Relaxed structures: AgIn2 with Ga on 4 of 16 In sites

The cell and atoms relaxed within their starting symmetry. The learned potential PET-MAD chose the sites of any additives.

The crystal (Ag8Ga4In12), relaxed in r2SCAN:
{"group": "P-1", "cell": {"a": 8.757, "b": 8.764, "c": 8.778, "alpha": 113.72, "beta": 113.85, "gamma": 100.95}, "sites": [["Ag", "2i", 0.0003, 0.7534, 0.2573], ["Ag", "2i", 0.2161, 0.5046, 0.7183], ["Ag", "2i", 0.2386, 0.0008, 0.2375], ["Ag", "2i", 0.4959, 0.7541, 0.7529], ["Ga", "2i", 0.145, 0.5498, 0.4066], ["Ga", "2i", 0.3048, 0.8875, 0.9229], ["In", "2i", 0.0011, 0.876, 0.6253], ["In", "2i", 0.132, 0.2443, 0.11], ["In", "2i", 0.219, 0.6311, 0.0827], ["In", "2i", 0.3766, 0.9713, 0.5923], ["In", "2i", 0.3805, 0.2891, 0.9094], ["In", "2i", 0.4616, 0.372, 0.595]]}
